Relaxed structures from a DFT study of a free-standing 4.02 nm thick (100) film of TiN (Fm-3m); 19 atomic layers

They can include metastable forms, forms that only their symmetry keeps from distorting, and reference structures, such as a clean host or a free molecule. Many lattices were held, and may come from another functional.

A film (19 N and 19 Ti atoms), relaxed in PBEsol:
38
Lattice="2.9943 0 0 0 2.9943 0 0 0 53.1" pbc="T T F"
N 1.497 1.497 7.585
Ti 0 0 7.756
N 0 0 9.728
Ti 1.497 1.497 9.757
Ti 0 0 11.827
N 1.497 1.497 11.853
N 0 0 13.929
Ti 1.497 1.497 13.957
Ti 0 0 16.035
N 1.497 1.497 16.047
N 0 0 18.144
Ti 1.497 1.497 18.139
N 1.497 1.497 20.239
Ti 0 0 20.252
N 0 0 22.35
Ti 1.497 1.497 22.342
N 1.497 1.497 24.446
Ti 0 0 24.452
N 0 0 26.55
Ti 1.497 1.497 26.55
Ti 0 0 28.648
N 1.497 1.497 28.654
N 0 0 30.75
Ti 1.497 1.497 30.758
Ti 0 0 32.848
N 1.497 1.497 32.861
N 0 0 34.956
Ti 1.497 1.497 34.961
Ti 0 0 37.065
N 1.497 1.497 37.053
Ti 1.497 1.497 39.143
N 0 0 39.171
N 1.497 1.497 41.247
Ti 0 0 41.273
Ti 1.497 1.497 43.343
N 0 0 43.372
Ti 0 0 45.344
N 1.497 1.497 45.515

A film (19 N and 19 Ti atoms), relaxed in r2SCAN:
38
Lattice="2.9943 0 0 0 2.9943 0 0 0 53.1" pbc="T T F"
N 1.497 1.497 7.43
Ti 0 0 7.599
N 0 0 9.592
Ti 1.497 1.497 9.616
Ti 0 0 11.705
N 1.497 1.497 11.736
N 0 0 13.829
Ti 1.497 1.497 13.862
Ti 0 0 15.955
N 1.497 1.497 15.968
N 0 0 18.081
Ti 1.497 1.497 18.075
Ti 0 0 20.206
N 1.497 1.497 20.193
N 0 0 22.321
Ti 1.497 1.497 22.309
Ti 0 0 24.438
N 1.497 1.497 24.43
N 0 0 26.55
Ti 1.497 1.497 26.55
Ti 0 0 28.662
N 1.497 1.497 28.67
N 0 0 30.779
Ti 1.497 1.497 30.79
Ti 0 0 32.894
N 1.497 1.497 32.907
N 0 0 35.019
Ti 1.497 1.497 35.025
Ti 0 0 37.145
N 1.497 1.497 37.132
Ti 1.497 1.497 39.238
N 0 0 39.271
Ti 0 0 41.395
N 1.497 1.497 41.364
N 0 0 43.508
Ti 1.497 1.497 43.484
Ti 0 0 45.501
N 1.497 1.497 45.67
